Relaxed surfaces of Cu2InAlSe3S (P1)

Miller indices refer to the conventional cell with roughly a = 5.7 Å, b = 5.7 Å, c = 6.9 Å, alpha = 114.0°, beta = 114.0°, gamma = 90.2°. A slab's termination, or an adsorbate's site, needn't be the most stable one. Unless it was free, the lattice is the bulk crystal's, which may come from another functional.

A (010) slab with H added as an adsorbate (2 Al, 4 Cu, 1 H, 2 In, 2 S and 6 Se atoms, net moment 1 μB), relaxed in RPBE with the first 10 atoms held:
17
Lattice="5.7478 0 0 2.8456 6.4006 0 0 0 24.1657" pbc="T T F"
Se 3.825 3.134 6.498
Cu 5.556 4.531 7.044
Cu 5.379 1.924 7.786
Se 7.27 5.834 7.887
Al 2.775 3.802 8.562
S 1.323 2.066 9.218
In 2.763 0.046 9.897
Se 4.093 4.392 10.596
Cu 5.731 2.575 11.07
Se 4.295 0.696 11.97
Cu 2.745 5.088 12.562
Se 7.091 3.162 13.078
Al 2.807 1.361 13.813
S 4.301 5.815 14.152
H 3.512 6.317 15.141
In 5.702 3.598 15.504
Se 3.856 1.664 15.907

A (010) slab with H added as an adsorbate (2 Al, 4 Cu, 1 H, 2 In, 2 S and 6 Se atoms, net moment 0.8 μB), relaxed in RPBE with the first 10 atoms held:
17
Lattice="5.7478 0 0 2.8456 6.4006 0 0 0 24.1657" pbc="T T F"
Se 3.825 3.134 6.498
Cu 5.556 4.531 7.044
Cu 5.379 1.924 7.786
Se 7.27 5.834 7.887
Al 2.775 3.802 8.562
S 1.323 2.066 9.218
In 2.763 0.046 9.897
Se 4.093 4.392 10.596
Cu 5.731 2.575 11.07
Se 4.295 0.696 11.97
Cu 2.776 5.119 12.637
Se 7.083 3.182 13.041
Al 2.706 1.278 13.835
S 4.198 5.885 14.247
In 5.492 3.893 15.235
Se 3.91 1.891 15.779
H 6.553 4.386 16.511

A (010) slab with H added as an adsorbate (2 Al, 4 Cu, 1 H, 2 In, 2 S and 6 Se atoms, net moment 0.5 μB), relaxed in RPBE with the first 10 atoms held:
17
Lattice="5.7478 0 0 2.8456 6.4006 0 0 0 24.1657" pbc="T T F"
Se 3.933 1.856 5.854
In 5.171 3.658 7.152
S 4.143 5.904 7.263
Al 2.752 1.18 7.818
Se 1.469 3.147 8.686
Cu 2.847 5.188 9.054
Se 4.295 0.696 9.696
Cu 5.731 2.575 10.596
Se 4.093 4.392 11.07
In 2.763 0.046 11.769
S 1.333 2.08 12.379
Al 2.798 3.743 13.106
Se 7.111 5.662 13.88
Cu 5.865 1.169 14.172
Cu 4.682 5.287 14.692
H 1.421 0.408 14.89
Se 4.217 2.988 14.87

A (010) slab with H added as an adsorbate (2 Al, 4 Cu, 1 H, 2 In, 2 S and 6 Se atoms, net moment 0.3 μB), relaxed in RPBE with the first 10 atoms held:
17
Lattice="5.7478 0 0 2.8456 6.4006 0 0 0 24.1657" pbc="T T F"
Se 3.933 1.856 5.854
In 5.171 3.658 7.152
S 4.143 5.904 7.263
Al 2.752 1.18 7.818
Se 1.469 3.147 8.686
Cu 2.847 5.188 9.054
Se 4.295 0.696 9.696
Cu 5.731 2.575 10.596
Se 4.093 4.392 11.07
In 2.763 0.046 11.769
S 1.412 2.149 12.407
Al 2.921 3.898 13.211
Se 7.195 5.778 13.833
Cu 5.491 1.889 13.851
H 4.065 5.445 13.962
Cu 5.259 4.554 14.502
Se 3.837 2.823 15.21

A (010) slab (2 Al, 4 Cu, 2 In, 2 S and 6 Se atoms), relaxed in RPBE with the first 10 atoms held:
16
Lattice="5.7478 0 0 2.8456 6.4006 0 0 0 24.1657" pbc="T T F"
Se 3.825 3.134 6.498
Cu 5.556 4.531 7.044
Cu 5.379 1.924 7.786
Se 7.27 5.834 7.887
Al 2.775 3.802 8.562
S 1.323 2.066 9.218
In 2.763 0.046 9.897
Se 4.093 4.392 10.596
Cu 5.731 2.575 11.07
Se 4.295 0.696 11.97
Cu 2.899 5.208 12.661
Se 1.481 3.17 12.973
Al 2.76 1.203 13.844
S 4.164 5.928 14.442
In 5.189 3.676 14.513
Se 3.947 1.877 15.805

A (01-1) slab (3 Al, 6 Cu, 3 In, 3 S and 9 Se atoms), relaxed in r2SCAN+rVV10 with the first 10 atoms held:
24
Lattice="5.5941 0 0 2.7858 6.2599 0 0 0 28.7026" pbc="T T F"
Se 4.182 5.594 11.536
Cu 2.77 3.72 12.168
S 4.064 1.977 12.857
Cu 2.779 0.18 13.325
Se 6.78 4.417 13.866
Al 5.445 2.553 14.573
Se 1.373 0.795 15.189
In 2.652 5.063 15.891
Se 4.169 3.069 16.534
Cu 2.757 1.195 17.166
S 4.407 4.431 7.606
Cu 2.777 5.711 8.114
Cu 3.053 3.121 8.724
Se 3.881 0.774 8.844
Al 5.381 5.075 9.495
Se 6.92 3.341 10.247
In 5.442 1.294 10.878
S 6.842 5.692 17.853
Cu 5.472 3.959 18.4
Se 1.098 1.874 18.797
Al 8.216 6.202 19.628
In 3.059 2.339 20.341
Se 4.218 4.584 20.347
Se 4.228 0.506 21.561

A (100) slab (3 Al, 6 Cu, 3 In, 3 S and 9 Se atoms), relaxed in r2SCAN+rVV10 with the first 10 atoms held:
24
Lattice="5.6001 0 0 -2.7705 6.2402 0 0 0 28.68" pbc="T T F"
Se 1.252 5.492 11.493
Cu 2.834 3.756 12.179
Se 1.421 1.886 12.823
Cu -0.137 6.111 13.368
S -1.368 4.294 13.895
Al -0.1 2.524 14.56
Se 4.025 0.727 15.154
In 2.767 4.978 15.806
Se 1.239 3.001 16.501
Cu 2.821 1.265 17.187
Se 1.062 4.374 7.453
Cu 2.754 5.704 8.119
Cu 2.276 2.802 8.682
S 1.526 0.652 8.931
Al 0.014 5.027 9.458
Se 4.062 3.272 10.143
In -0.072 1.241 10.805
Se -1.368 5.609 17.839
Cu -0.006 3.683 18.49
S 4.314 1.813 18.816
Al 2.712 6.22 19.628
In 2.354 2.311 20.2
Se 1.191 4.543 20.385
Se 1.172 0.54 21.505

A (010) slab (3 Al, 6 Cu, 3 In, 3 S and 9 Se atoms), relaxed in r2SCAN+rVV10 with the first 10 atoms held:
24
Lattice="5.5941 0 0 2.7728 6.2392 0 0 0 28.9263" pbc="T T F"
Cu 5.578 2.494 11.727
Se 3.995 4.271 12.185
In 2.688 0.041 12.879
S 1.278 2.002 13.536
Al 2.659 3.721 14.101
Se 6.978 5.602 14.862
Cu 5.588 1.302 15.256
Se 4.181 3.163 15.878
Cu 5.565 4.986 16.742
Se 1.209 0.524 17.2
Se 3.892 1.808 7.102
In 5.041 3.599 8.398
S 4.016 5.798 8.405
Al 2.688 1.17 9.014
Se 1.453 3.099 9.89
Cu 2.839 5.072 10.182
Se 4.189 0.658 10.859
In 2.711 2.495 17.912
S 6.919 4.512 18.488
Al 8.322 6.193 19.201
Se 4.349 1.96 19.874
Cu 5.261 4.339 19.895
Cu 2.664 0.632 20.625
Se 3.75 5.504 21.216

A (10-1) slab (3 Al, 6 Cu, 3 In, 3 S and 9 Se atoms), relaxed in r2SCAN+rVV10 with the first 10 atoms held:
24
Lattice="5.6001 0 0 -2.7835 6.2561 0 0 0 28.6997" pbc="T T F"
Se 4.023 3.013 11.538
Cu 2.634 4.885 12.166
Se 1.209 0.572 12.551
Cu 0.004 2.522 13.339
S 1.402 4.218 13.937
In -0.062 6.158 14.534
Se 4.192 1.917 15.222
Al 2.671 3.69 15.752
Se -1.59 5.53 16.534
Cu -0.196 1.146 17.162
Se -1.361 4.372 7.207
Cu 2.75 2.903 8.003
Cu -2.47 5.847 8.646
S 1.318 1.651 8.992
In -0.226 3.673 9.4
Se 1.361 5.61 10.209
Al 2.684 1.187 10.765
Se 1.224 3.086 17.566
Cu -0.129 4.945 18.394
S 4.045 0.463 18.839
In 2.737 2.516 19.618
Al 0.253 0.155 20.092
Se -1.345 4.423 20.408
Se 1.081 1.82 21.431

A (1-10) slab (3 Al, 6 Cu, 3 In, 3 S and 9 Se atoms), relaxed in r2SCAN+rVV10 with the first 8 atoms held:
24
Lattice="6.8276 0 0 -2.2833 6.4699 0 0 0 24.4069" pbc="T T F"
In 3.416 0.144 11.132
Se 5.848 1.013 11.165
Se 1.137 4.027 11.168
Cu -1.197 3.421 11.288
Al 2.337 3.398 13.143
S 4.469 4.192 13.064
Cu -2.283 6.468 13.135
Se 2.229 0.998 13.275
Se 1.435 4.276 6.851
Se 5.728 0.788 7.203
In -0.616 3.239 7.767
Cu 1.309 6.36 7.864
Cu 2.078 3.347 8.967
S 2.162 1.001 9.127
Al 0.047 0.118 9.164
Se 4.425 4.199 9.332
Se 5.596 0.742 15.127
In -1.153 3.312 15.095
Se 1.245 4.298 15.08
Cu 3.117 0.239 15.434
Al -1.765 6.455 16.536
Cu 2.616 3.058 16.567
S 2.249 1.017 17.343
Se 4.607 4.239 17.265

A (11-1) slab (3 Al, 6 Cu, 3 In, 3 S and 9 Se atoms), relaxed in r2SCAN+rVV10 with the first 8 atoms held:
24
Lattice="6.8474 0 0 -2.2661 6.4662 0 0 0 24.3599" pbc="T T F"
Se 3.422 2.571 11.123
Cu -1.15 3.379 11.129
In 1.109 6.443 11.13
S -1.259 5.633 11.175
Se 0.06 2.368 12.967
Al 4.591 6.436 13.057
Cu 2.331 3.172 13.228
Se 2.352 5.602 13.237
Se -1.24 5.934 6.832
S 3.259 2.428 7.292
Cu 2.987 0.251 7.763
In 5.356 3.642 7.751
Se 2.374 5.603 9.028
Al 2.229 3.203 9.115
Cu -2.023 6.241 9.08
Se 0.033 2.285 9.289
Se -1.037 5.758 14.995
S 3.311 2.268 15.099
In 5.631 3.165 15.098
Cu 1.342 6.383 15.331
Al 2.011 3.536 16.42
Cu 6.474 0.205 16.46
Se 0.07 2.429 17.214
Se 2.337 5.611 17.355

A (021) slab (6 Al, 12 Cu, 6 In, 6 S and 18 Se atoms), relaxed in r2SCAN+rVV10 with the first 16 atoms held:
48
Lattice="5.5941 0 0 -0.0614 15.7884 0 0 0 24.4917" pbc="T T F"
Cu -0.007 3.954 11.134
Se 4.181 5.916 11.133
Se 3.982 9.75 11.243
In 5.448 11.876 11.263
S 4.038 13.944 11.262
Al 5.419 15.754 11.253
Se 4.205 1.99 11.377
Cu -0.029 7.92 11.373
Se 1.408 0 13.115
Cu 2.753 13.826 13.116
Se 1.209 3.834 13.224
In 2.675 5.959 13.244
S 1.265 8.028 13.244
Al 2.646 9.838 13.234
Cu 2.792 2.003 13.354
Se 1.371 11.862 13.358
Se 4.163 2.009 6.999
Se 3.9 13.854 6.96
S 4.016 10.114 7.127
Se 3.943 5.806 7.243
Al 4.941 12.028 7.834
Cu 4.979 15.773 7.811
Cu 5.185 3.883 7.947
In 4.938 8.023 8.017
In 2.817 1.917 9.133
Cu 2.831 9.879 9.062
Se 1.332 11.868 9.135
Cu 3.075 13.852 9.188
S 1.327 3.986 9.326
Al 2.659 5.773 9.256
Se 1.216 15.59 9.303
Se 1.464 7.906 9.434
Se 4.194 9.83 15.09
Se 4.102 13.725 15.142
S 4.08 2.17 15.187
In 5.538 0.207 15.253
Al 5.528 3.967 15.315
Se 4.212 6.009 15.324
Cu 0.316 7.85 15.324
Cu 0.023 11.824 15.396
Cu 2.338 2.035 16.522
Cu 2.208 5.907 16.638
Al 2.248 13.744 16.56
In 2.187 9.744 16.694
Se 1.155 3.893 17.285
S 1.223 11.959 17.339
Se 1.387 15.755 17.368
Se 1.074 7.73 17.58

A (20-3) slab (6 Al, 12 Cu, 6 In, 6 S and 18 Se atoms), relaxed in r2SCAN+rVV10 with the first 16 atoms held:
48
Lattice="5.6001 0 0 0.0203 15.8379 0 0 0 24.4542" pbc="T T F"
Se 4.025 7.805 11.117
Al 2.684 1.873 11.197
Cu 2.821 9.904 11.249
In 2.755 13.732 11.236
Se 4.204 0.022 11.253
S 4.219 11.702 11.282
Se 4.023 3.865 11.359
Cu 2.634 5.84 11.364
Se 1.209 1.868 13.09
Cu 5.604 3.967 13.222
In 5.538 7.795 13.21
Se 1.408 9.924 13.227
Al 5.487 11.774 13.171
S 1.402 5.765 13.255
Se 1.226 13.766 13.332
Cu 5.437 15.741 13.337
Se 4.225 0.019 7.046
Se 4.083 3.831 6.957
Se 4.266 11.982 7.028
S 4.309 7.773 7.362
Cu 3.263 5.857 7.778
Al 3.238 13.969 7.804
Cu 3.064 1.925 7.897
In 3.259 9.871 8.077
Cu 5.426 0 9.122
In 5.401 3.735 9.109
Se 1.27 13.75 9.119
Al 5.54 7.67 9.24
Cu 5.29 11.782 9.225
S 1.376 1.747 9.34
Se 1.406 5.836 9.291
Se 1.122 9.814 9.456
Se 4.003 11.753 15.071
S 4.051 15.638 15.136
In 2.726 2.015 15.19
Se 4.203 4.073 15.16
Al 2.59 5.899 15.254
Se 4.005 7.88 15.293
Cu 2.669 13.807 15.314
Cu 2.405 9.764 15.44
Al 0.276 15.659 16.374
Cu 0.411 3.893 16.631
Cu 0.399 7.838 16.64
In 0.441 11.569 16.635
Se 1.194 1.761 17.28
Se 1.475 5.84 17.285
Se 1.385 13.863 17.382
S 1.446 9.6 17.461

A (201) slab (6 Al, 12 Cu, 6 In, 6 S and 18 Se atoms), relaxed in r2SCAN+rVV10 with the first 16 atoms held:
48
Lattice="5.6001 0 0 0.072 15.7874 0 0 0 24.4376" pbc="T T F"
S 1.474 11.808 11.129
Se 1.252 3.837 11.211
In 2.78 5.933 11.179
Se 1.268 8.026 11.192
Al 2.743 9.919 11.199
Cu 2.706 13.699 11.206
Cu 2.834 1.973 11.311
Se 1.493 15.783 11.328
S 4.232 1.938 13.109
Al 5.5 0.049 13.179
Cu 5.463 3.829 13.186
Se 4.082 9.755 13.191
In 5.61 11.851 13.159
Se 4.097 13.944 13.172
Se 4.251 5.913 13.308
Cu 0.063 7.891 13.291
Se 1.226 7.62 6.918
Se 1.244 11.987 7.018
Se 1.194 3.956 7.14
S 1.496 15.681 7.229
In 2.259 9.705 7.725
Cu 2.153 1.925 7.755
Cu 2.441 5.834 7.889
Al 2.384 13.802 7.947
Cu 0.133 7.76 9.027
Al 5.589 4.06 9.119
In 5.531 0.205 9.216
Se 3.993 2.212 9.226
S 4.276 5.953 9.179
Cu 0.207 11.777 9.209
Se 4.266 9.84 9.339
Se 4.253 13.699 9.327
S 1.573 7.898 15.022
Se 1.302 3.973 15.106
Se 1.346 15.628 15.143
Al 2.697 5.87 15.161
In 2.921 1.891 15.311
Cu 2.864 9.769 15.335
Se 1.449 11.837 15.313
Cu 3.084 13.806 15.375
In 5.081 8.013 16.304
Cu 5.105 3.879 16.629
Al 5.05 12.11 16.581
Cu 5.125 15.731 16.67
Se 3.975 5.886 17.178
Se 4.094 10.104 17.406
S 4.112 13.872 17.37
Se 4.167 1.95 17.507

A (02-3) slab (6 Al, 12 Cu, 6 In, 6 S and 18 Se atoms), relaxed in r2SCAN+rVV10 with the first 16 atoms held:
48
Lattice="5.5941 0 0 -0.0097 15.8538 0 0 0 24.4548" pbc="T T F"
Se 1.212 10.022 11.117
Se 1.399 6.167 11.231
Al 5.47 8.03 11.2
Cu -0.003 12.112 11.242
Se 1.409 1.961 11.251
In 5.487 4.056 11.269
Cu 5.581 15.837 11.26
S 1.281 13.965 11.364
Se 4.007 0.109 13.091
Cu 2.792 2.199 13.216
Cu 2.782 5.924 13.234
Se 4.195 7.901 13.225
In 2.678 9.997 13.243
Se 4.185 12.108 13.204
Al 2.662 13.971 13.174
S 4.077 4.052 13.338
Se 1.508 5.826 6.898
Se 1.44 10.102 7.106
Se 1.223 13.917 7.121
S 1.488 2.06 7.297
Cu 0.462 0.193 7.825
Cu 0.435 3.949 7.821
In 0.422 7.829 7.84
Al 0.285 11.951 7.95
Se 4.024 4.153 9.14
Cu 2.5 6.124 9.054
Al 2.64 2.156 9.153
Cu 2.702 9.781 9.191
Se 4.229 0.302 9.29
In 2.674 14.144 9.281
S 4.079 7.959 9.392
Se 4.048 11.861 9.372
Se 1.099 6.075 15.001
Se 1.349 2.097 15.138
Al 5.48 3.943 15.149
Se 1.352 13.761 15.171
Cu 5.471 8.195 15.319
S 1.293 10.035 15.323
In 5.35 15.836 15.346
Cu 5.304 11.853 15.381
In 3.143 6.107 16.501
Al 3.153 10.241 16.588
Cu 3.162 1.931 16.653
Cu 3.171 14.05 16.676
Se 4.282 3.948 17.216
S 4.077 0.08 17.391
Se 4.192 8.261 17.384
Se 4.187 12.059 17.476

A (10-1) slab (3 Al, 6 Cu, 3 In, 3 S and 9 Se atoms), relaxed in r2SCAN+rVV10 with the first 10 atoms held:
24
Lattice="5.6001 0 0 -2.7835 6.2561 0 0 0 28.7291" pbc="T T F"
Cu 0.004 2.522 11.567
S 1.402 4.218 12.166
In -0.062 6.158 12.763
Se 4.192 1.917 13.45
Al 2.671 3.69 13.981
Se -1.59 5.53 14.762
Cu -0.196 1.146 15.39
Se 1.196 3.089 15.776
Cu -0.009 5.039 16.563
S 4.173 0.479 17.162
S 1.47 1.735 7.217
Se 1.484 5.732 8.235
In 0.342 3.488 8.379
Al 2.684 1.109 8.945
Se 3.931 3.017 9.857
Cu 2.486 4.943 10.274
Se 1.209 0.541 10.784
In 2.709 2.403 17.762
Se -1.486 4.496 18.395
Al 2.549 6.226 19.085
Se 1.045 1.919 19.721
Cu 0.222 4.257 19.93
Cu 2.702 0.588 20.526
Se 1.653 5.573 21.175

A (1-10) slab (3 Al, 6 Cu, 3 In, 3 S and 9 Se atoms), relaxed in r2SCAN+rVV10 with the first 8 atoms held:
24
Lattice="6.8276 0 0 -2.2833 6.4699 0 0 0 24.4508" pbc="T T F"
S 2.196 0.952 11.132
Al 0.064 0.158 11.212
Cu 2.273 3.228 11.204
Se 4.501 4.228 11.343
In 3.416 0.144 13.163
Se 5.848 1.013 13.196
Se 1.137 4.027 13.198
Cu -1.197 3.421 13.319
Se 2.247 0.907 6.966
S 4.483 4.096 7.23
Cu -1.929 6.248 7.8
Al 2.639 2.993 7.863
Cu 3.15 0.465 9.112
In -1.053 3.383 9.224
Se 5.629 0.805 9.286
Se 1.306 4.366 9.255
S 4.473 4.297 15.084
Al 2.374 3.436 15.189
Se 2.181 1.024 15.26
Cu 6.617 0.179 15.38
Cu 3.854 0.012 16.536
In -0.836 2.963 16.505
Se 1.313 4.207 17.161
Se 5.785 0.722 17.555
